Relaxed crystal structures

Ca4LuO(BO3)3 (Cm), relaxed in r2SCAN:
{"group": "Cm", "cell": {"a": 8.042, "b": 15.95, "c": 3.486, "beta": 101.05}, "sites": [["Ca", "4b", 0, 0.1117, 0], ["Ca", "4b", 0.1176, 0.3172, 0.3207], ["Lu", "2a", 0.3632, 0, 0.6773], ["B", "2a", 0.7293, 0, 0.3715], ["B", "4b", 0.306, 0.1935, 0.752], ["O", "2a", 0.1943, 0, 0.0999], ["O", "2a", 0.5545, 0, 0.2755], ["O", "4b", 0.1459, 0.1745, 0.5559], ["O", "4b", 0.3158, 0.4253, 0.4193], ["O", "4b", 0.3318, 0.2677, 0.9532], ["O", "4b", 0.4394, 0.1386, 0.744]]}

Ca3(BO3)2 (Pnnm), relaxed in r2SCAN:
{"group": "Pnnm", "cell": {"a": 6.105, "b": 4.832, "c": 9.223}, "sites": [["Ca", "2a", 0, 0, 0], ["Ca", "4f", 0, 0.5, 0.3124], ["B", "4g", 0.2595, 0.5372, 0], ["O", "4g", 0.3157, 0.2613, 0], ["O", "8h", 0.2195, 0.6794, 0.1286]]}
